Relaxed structures: Pm-3m CoGa(111) on F-43m AlAs(111)A

4 cells of CoGa(111) on 4 of AlAs(111)A, with [1-10] along [10-1]; the film is strained by −0.1% and −0.1% in the plane and +0.3% along its normal. The learned potential PET-MAD placed the film on the substrate, for up to three pairs of terminations. DFT then relaxed up to 6 Å on each side of the interface, with the rest of the substrate held and the rest of the film rigid, and the same atoms of each slab alone.

The interface (28 Al, 28 As, 32 Co and 32 Ga atoms), relaxed in r2SCAN+rVV10:
120
Lattice="8.0146 0 0 4.0073 6.9409 0 0 0 48" pbc="T T F"
Al 8.012 4.636 6.567
As 4.006 2.316 7.332
As 8.014 2.434 7.565
As 6.105 5.73 7.568
As 9.919 5.732 7.566
Al 8.009 0.007 8.069
Al 4.006 0.179 8.454
Al 2.153 3.388 8.451
Al 5.858 3.384 8.451
As 0 0 10.646
As 4.008 0.005 10.879
As 2.009 3.467 10.876
As 6.006 3.466 10.877
Al 2.004 1.157 11.626
Al 6.011 1.157 11.626
Al 4.007 4.627 11.626
Al 8.015 4.627 11.626
As 2.004 1.157 14.08
As 6.011 1.157 14.08
As 4.007 4.627 14.08
As 8.015 4.627 14.08
Al 4.007 2.314 14.898
Al 8.015 2.314 14.898
Al 6.011 5.784 14.898
Al 10.018 5.784 14.898
As 4.007 2.314 17.352
As 8.015 2.314 17.352
As 6.011 5.784 17.352
As 10.018 5.784 17.352
Al 0 0 18.17
Al 4.007 0 18.17
Al 2.004 3.47 18.17
Al 6.011 3.47 18.17
As 0 0 20.624
As 4.007 0 20.624
As 2.004 3.47 20.624
As 6.011 3.47 20.624
Al 2.004 1.157 21.442
Al 6.011 1.157 21.442
Al 4.007 4.627 21.442
Al 8.015 4.627 21.442
As 1.977 1.141 23.898
As 6.002 1.144 23.902
As 3.993 4.622 23.901
As 8.002 4.619 23.896
Al 3.983 2.297 24.667
Al 7.997 2.315 24.723
Al 6.004 5.767 24.722
Al 9.998 5.77 24.723
As 8.088 2.244 27.143
As 4.104 2.349 27.093
As 6.007 5.848 27.143
As 10.111 5.818 27.153
Al 6.059 3.478 28.239
Al 2.025 3.462 28.256
Al 8.034 6.935 28.256
Co 3.995 2.289 29.354
Co 8.018 2.348 29.358
Co 6.058 5.742 29.358
Co 9.991 5.75 29.355
Ga 1.962 1.114 29.918
Ga 6.071 1.12 29.916
Ga 4.021 4.67 29.916
Ga 8.03 4.618 29.995
Co 4.016 0 30.846
Co 2.023 3.45 30.846
Co 6.013 3.453 30.848
Co 4.014 6.927 30.895
Ga 4.023 2.304 31.691
Ga 8.027 2.301 31.702
Ga 6.022 5.774 31.703
Ga 10.034 5.774 31.702
Co 2.022 1.149 32.51
Co 6.022 1.148 32.513
Co 4.021 4.613 32.513
Co 8.03 4.617 32.518
Ga 2.021 3.46 33.303
Ga 6.025 3.46 33.303
Ga 4.024 6.931 33.311
Ga 8.031 6.933 33.303
Co 4.025 2.305 34.141
Co 8.034 2.307 34.141
Co 6.031 5.776 34.141
Co 10.036 5.775 34.143
Ga 2.023 1.149 34.955
Ga 6.03 1.149 34.955
Ga 4.027 4.62 34.955
Ga 8.034 4.62 34.955
Co 2.023 3.463 35.776
Co 6.03 3.463 35.776
Co 4.027 6.933 35.776
Co 8.034 6.933 35.776
Ga 4.026 2.306 36.578
Ga 8.034 2.306 36.578
Ga 6.03 5.777 36.578
Ga 10.037 5.777 36.578
Co 2.022 1.15 37.392
Co 6.029 1.15 37.392
Co 4.026 4.621 37.392
Co 8.033 4.621 37.392
Ga 2.022 3.464 38.224
Ga 6.03 3.464 38.224
Ga 4.026 6.934 38.224
Ga 8.033 6.934 38.224
Co 4.025 2.307 38.983
Co 8.033 2.307 38.983
Co 6.029 5.778 38.983
Co 10.036 5.778 38.983
Ga 2.022 1.15 39.948
Ga 6.03 1.15 39.948
Ga 4.026 4.621 39.948
Ga 8.033 4.621 39.948
Co 2.023 3.465 40.604
Co 6.03 3.465 40.604
Co 4.026 6.936 40.604
Co 8.034 6.936 40.604
Ga 4.028 2.308 41.47
Ga 8.035 2.308 41.47
Ga 6.032 5.778 41.47
Ga 10.039 5.778 41.47

The strained slab of Pm-3m CoGa(111) alone (32 Co and 32 Ga atoms), relaxed in r2SCAN+rVV10:
64
Lattice="8.0146 0 0 4.0073 6.9409 0 0 0 25.6" pbc="T T F"
Co 4.004 2.293 6.766
Co 8.011 2.293 6.767
Co 6.008 5.764 6.768
Co 10.015 5.763 6.768
Ga 2.004 1.138 7.237
Ga 6.011 1.138 7.237
Ga 4.008 4.609 7.236
Ga 8.015 4.609 7.236
Co 2.004 3.452 8.184
Co 6.012 3.452 8.184
Co 4.008 6.922 8.183
Co 8.016 6.921 8.184
Ga 4.012 2.297 9.039
Ga 8.02 2.297 9.04
Ga 6.016 5.767 9.04
Ga 10.023 5.768 9.041
Co 2.008 1.14 9.854
Co 6.015 1.14 9.854
Co 4.012 4.61 9.854
Co 8.019 4.61 9.854
Ga 2.01 3.455 10.623
Ga 6.018 3.455 10.623
Ga 4.014 6.925 10.623
Ga 8.021 6.925 10.623
Co 4.016 2.299 11.489
Co 8.023 2.299 11.489
Co 6.019 5.77 11.489
Co 10.027 5.77 11.489
Ga 2.014 1.143 12.288
Ga 6.021 1.143 12.288
Ga 4.017 4.614 12.288
Ga 8.024 4.614 12.288
Co 2.014 3.457 13.108
Co 6.021 3.457 13.108
Co 4.017 6.927 13.108
Co 8.024 6.927 13.108
Ga 4.017 2.3 13.911
Ga 8.024 2.3 13.911
Ga 6.021 5.771 13.911
Ga 10.028 5.771 13.911
Co 2.013 1.144 14.724
Co 6.02 1.144 14.724
Co 4.016 4.615 14.724
Co 8.024 4.615 14.724
Ga 2.013 3.458 15.557
Ga 6.02 3.458 15.557
Ga 4.017 6.928 15.557
Ga 8.024 6.928 15.557
Co 4.016 2.301 16.316
Co 8.023 2.301 16.316
Co 6.019 5.772 16.316
Co 10.027 5.772 16.316
Ga 2.013 1.144 17.281
Ga 6.02 1.144 17.281
Ga 4.016 4.615 17.281
Ga 8.024 4.615 17.281
Co 2.013 3.459 17.936
Co 6.021 3.459 17.936
Co 4.017 6.929 17.936
Co 8.024 6.929 17.936
Ga 4.019 2.302 18.802
Ga 8.026 2.302 18.802
Ga 6.022 5.772 18.802
Ga 10.03 5.772 18.802

The interface (28 Al, 28 As, 32 Co and 32 Ga atoms), relaxed in r2SCAN+rVV10:
120
Lattice="8.0146 0 0 4.0073 6.9409 0 0 0 48" pbc="T T F"
As 4.052 2.343 6.834
As 7.966 2.342 6.834
As 6.01 5.733 6.833
Al 0.438 0.255 7.912
Al 3.571 0.254 7.912
Al 2.001 2.975 7.909
Al 6.008 3.475 7.883
As 6.01 3.473 10.345
As 10.016 3.497 10.314
As 8.032 6.933 10.318
As 12.004 6.933 10.318
Al 2.002 1.162 11.139
Al 6.01 1.178 11.133
Al 4.021 4.622 11.133
Al 7.997 4.621 11.133
As 2.004 1.157 13.596
As 6.011 1.157 13.596
As 4.007 4.627 13.596
As 8.015 4.627 13.596
Al 4.007 2.314 14.414
Al 8.015 2.314 14.414
Al 6.011 5.784 14.414
Al 10.018 5.784 14.414
As 4.007 2.314 16.868
As 8.015 2.314 16.868
As 6.011 5.784 16.868
As 10.018 5.784 16.868
Al 0 0 17.686
Al 4.007 0 17.686
Al 2.004 3.47 17.686
Al 6.011 3.47 17.686
As 0 0 20.14
As 4.007 0 20.14
As 2.004 3.47 20.14
As 6.011 3.47 20.14
Al 2.004 1.157 20.958
Al 6.011 1.157 20.958
Al 4.007 4.627 20.958
Al 8.015 4.627 20.958
As 2.004 1.157 23.412
As 6.011 1.157 23.412
As 4.007 4.627 23.412
As 8.015 4.627 23.412
Al 8.017 2.342 24.222
Al 6.041 5.77 24.233
Al 9.993 5.771 24.227
Al 4.008 2.315 24.293
Al 4.058 6.808 26.114
As 8.117 2.425 26.643
As 9.87 5.5 26.648
As 4.163 2.172 26.714
As 6.325 5.532 26.652
Al 2.171 3.312 27.947
Al 6.069 3.337 27.944
Al 8.11 6.897 27.955
As 4.128 6.861 28.434
Co 8.123 2.211 29.009
Co 6.109 5.722 29.009
Co 10.142 5.728 29.003
Co 4.099 2.245 29.06
Ga 2.157 1.101 29.742
Ga 6.067 1.106 29.738
Ga 4.114 4.497 29.734
Ga 8.125 4.545 29.672
Co 2.094 3.404 30.553
Co 6.135 3.403 30.55
Co 8.123 6.845 30.555
Co 4.113 6.863 30.676
Ga 4.118 2.238 31.424
Ga 8.123 2.257 31.415
Ga 6.138 5.696 31.414
Ga 10.11 5.697 31.41
Co 2.104 1.075 32.241
Co 6.128 1.073 32.239
Co 4.115 4.56 32.236
Co 8.125 4.552 32.237
Ga 2.115 3.393 33.032
Ga 6.122 3.394 33.032
Ga 8.124 6.866 33.032
Ga 4.119 6.865 33.084
Co 4.118 2.239 33.859
Co 8.124 2.245 33.869
Co 6.127 5.704 33.869
Co 10.123 5.704 33.87
Ga 2.117 1.083 34.689
Ga 6.124 1.083 34.689
Ga 4.12 4.553 34.689
Ga 8.128 4.553 34.689
Co 2.117 3.396 35.51
Co 6.124 3.396 35.51
Co 4.12 6.867 35.51
Co 8.128 6.867 35.51
Ga 4.12 2.24 36.312
Ga 8.127 2.24 36.312
Ga 6.124 5.71 36.312
Ga 10.131 5.71 36.312
Co 2.116 1.084 37.126
Co 6.123 1.084 37.126
Co 4.12 4.554 37.126
Co 8.127 4.554 37.126
Ga 2.116 3.397 37.958
Ga 6.123 3.397 37.958
Ga 4.12 6.867 37.958
Ga 8.127 6.867 37.958
Co 4.119 2.241 38.717
Co 8.126 2.241 38.717
Co 6.123 5.711 38.717
Co 10.13 5.711 38.717
Ga 2.116 1.084 39.682
Ga 6.123 1.084 39.682
Ga 4.12 4.554 39.682
Ga 8.127 4.554 39.682
Co 2.116 3.399 40.338
Co 6.124 3.399 40.338
Co 4.12 6.869 40.338
Co 8.127 6.869 40.338
Ga 4.122 2.241 41.204
Ga 8.129 2.241 41.204
Ga 6.125 5.712 41.204
Ga 10.133 5.712 41.204

The interface (28 Al, 28 As, 32 Co and 32 Ga atoms), relaxed in r2SCAN+rVV10:
120
Lattice="8.0146 0 0 4.0073 6.9409 0 0 0 48" pbc="T T F"
As 4.052 2.343 6.667
As 7.966 2.342 6.668
As 6.01 5.733 6.667
Al 0.438 0.255 7.745
Al 3.571 0.254 7.745
Al 2.001 2.975 7.743
Al 6.008 3.475 7.717
As 10.016 3.497 10.148
As 6.01 3.473 10.178
As 8.032 6.933 10.151
As 12.004 6.933 10.152
Al 2.002 1.162 10.973
Al 6.01 1.178 10.966
Al 4.021 4.622 10.967
Al 7.997 4.621 10.967
As 2.004 1.157 13.43
As 6.011 1.157 13.43
As 4.007 4.627 13.43
As 8.015 4.627 13.43
Al 4.007 2.314 14.248
Al 8.015 2.314 14.248
Al 6.011 5.784 14.248
Al 10.018 5.784 14.248
As 4.007 2.314 16.702
As 8.015 2.314 16.702
As 6.011 5.784 16.702
As 10.018 5.784 16.702
Al 0 0 17.52
Al 4.007 0 17.52
Al 2.004 3.47 17.52
Al 6.011 3.47 17.52
As 0 0 19.974
As 4.007 0 19.974
As 2.004 3.47 19.974
As 6.011 3.47 19.974
Al 2.004 1.157 20.792
Al 6.011 1.157 20.792
Al 4.007 4.627 20.792
Al 8.015 4.627 20.792
As 2.004 1.157 23.246
As 6.011 1.157 23.246
As 4.007 4.627 23.246
As 8.015 4.627 23.246
Al 6.012 5.785 24.022
Al 4.001 2.318 24.055
Al 8.023 2.318 24.056
Al 10.019 5.777 24.055
As 3.989 2.338 26.51
As 8.059 2.341 26.509
As 6.02 5.791 26.47
As 10.028 5.76 26.51
Al 2.013 3.479 27.534
Al 6.019 3.519 27.489
Al 4.052 6.927 27.489
Al 7.987 6.928 27.495
As 6.025 1.168 28.76
Ga 6 5.782 29.349
Ga 3.82 2.405 29.376
Ga 8.189 2.419 29.386
Ga 9.999 5.582 29.376
Co 4.138 0.08 29.962
Co 7.901 0.071 29.969
Co 6.012 3.343 29.969
Co 10.019 3.475 30.178
Ga 2.005 1.11 30.913
Ga 4.042 4.652 30.908
Ga 7.97 4.659 30.913
Ga 6.003 1.158 31.217
Co 3.966 2.328 31.82
Co 8.029 2.328 31.827
Co 10.006 5.749 31.82
Co 5.994 5.78 31.794
Ga 5.995 3.482 32.597
Ga 10.004 3.468 32.641
Ga 4.004 6.93 32.597
Ga 7.99 6.932 32.596
Co 1.988 1.148 33.437
Co 3.99 4.623 33.435
Co 7.993 4.627 33.437
Co 5.995 1.154 33.522
Ga 3.979 2.315 34.269
Ga 8.007 2.315 34.271
Ga 5.991 5.779 34.258
Ga 10 5.769 34.269
Co 5.99 3.465 35.093
Co 9.998 3.465 35.093
Co 7.994 6.935 35.093
Co 12.001 6.935 35.093
Ga 1.983 1.151 35.914
Ga 5.99 1.151 35.914
Ga 3.987 4.622 35.914
Ga 7.994 4.622 35.914
Co 3.986 2.307 36.702
Co 7.994 2.307 36.702
Co 5.99 5.778 36.702
Co 9.997 5.778 36.702
Ga 5.99 3.464 37.559
Ga 9.997 3.464 37.559
Ga 7.993 6.934 37.559
Ga 12.001 6.934 37.559
Co 1.982 1.15 38.328
Co 5.99 1.15 38.328
Co 3.986 4.62 38.328
Co 7.993 4.62 38.328
Ga 3.986 2.306 39.135
Ga 7.993 2.306 39.135
Ga 5.989 5.777 39.135
Ga 9.997 5.777 39.135
Co 5.989 3.463 39.986
Co 9.996 3.463 39.986
Co 7.992 6.933 39.986
Co 12 6.933 39.986
Ga 1.981 1.151 40.936
Ga 5.988 1.151 40.936
Ga 3.984 4.621 40.936
Ga 7.992 4.621 40.936
Co 3.983 2.307 41.398
Co 7.99 2.307 41.398
Co 5.986 5.778 41.398
Co 9.994 5.778 41.398

The strained slab of Pm-3m CoGa(111) alone (32 Co and 32 Ga atoms), relaxed in r2SCAN+rVV10:
64
Lattice="8.0146 0 0 4.0073 6.9409 0 0 0 25.6" pbc="T T F"
Ga 4.007 2.326 6.742
Ga 8.015 2.326 6.742
Ga 6.011 5.797 6.742
Ga 10.019 5.796 6.742
Co 4 0.008 7.672
Co 8.007 0.008 7.672
Co 6.004 3.479 7.672
Co 10.011 3.479 7.672
Ga 1.99 1.162 8.25
Ga 5.998 1.162 8.249
Ga 8.001 4.632 8.25
Ga 3.994 4.632 8.25
Co 4.003 2.324 9.269
Co 8.01 2.324 9.269
Co 6.007 5.794 9.269
Co 10.014 5.794 9.269
Ga 3.998 0.007 10.032
Ga 8.005 0.007 10.032
Ga 6.002 3.478 10.032
Ga 10.009 3.478 10.032
Co 1.995 1.165 10.869
Co 6.003 1.165 10.869
Co 3.999 4.635 10.869
Co 8.006 4.635 10.869
Ga 3.995 2.319 11.669
Ga 8.002 2.319 11.669
Ga 5.998 5.789 11.669
Ga 10.005 5.789 11.669
Co 3.993 0.004 12.498
Co 8 0.004 12.498
Co 5.996 3.475 12.498
Co 10.004 3.475 12.498
Ga 1.989 1.161 13.319
Ga 5.996 1.161 13.319
Ga 3.993 4.631 13.319
Ga 8 4.631 13.319
Co 3.992 2.317 14.107
Co 8 2.317 14.107
Co 5.996 5.787 14.107
Co 10.003 5.787 14.107
Ga 3.992 0.003 14.964
Ga 7.999 0.003 14.964
Ga 5.996 3.474 14.964
Ga 10.003 3.474 14.964
Co 1.988 1.16 15.733
Co 5.995 1.16 15.733
Co 3.992 4.63 15.733
Co 7.999 4.63 15.733
Ga 3.991 2.316 16.54
Ga 7.999 2.316 16.54
Ga 5.995 5.787 16.54
Ga 10.002 5.787 16.54
Co 3.991 0.002 17.391
Co 7.998 0.002 17.391
Co 5.995 3.473 17.391
Co 10.002 3.473 17.391
Ga 1.987 1.161 18.341
Ga 5.994 1.161 18.341
Ga 3.99 4.631 18.341
Ga 7.998 4.631 18.341
Co 3.989 2.317 18.803
Co 7.996 2.317 18.803
Co 5.992 5.787 18.803
Co 10 5.787 18.803
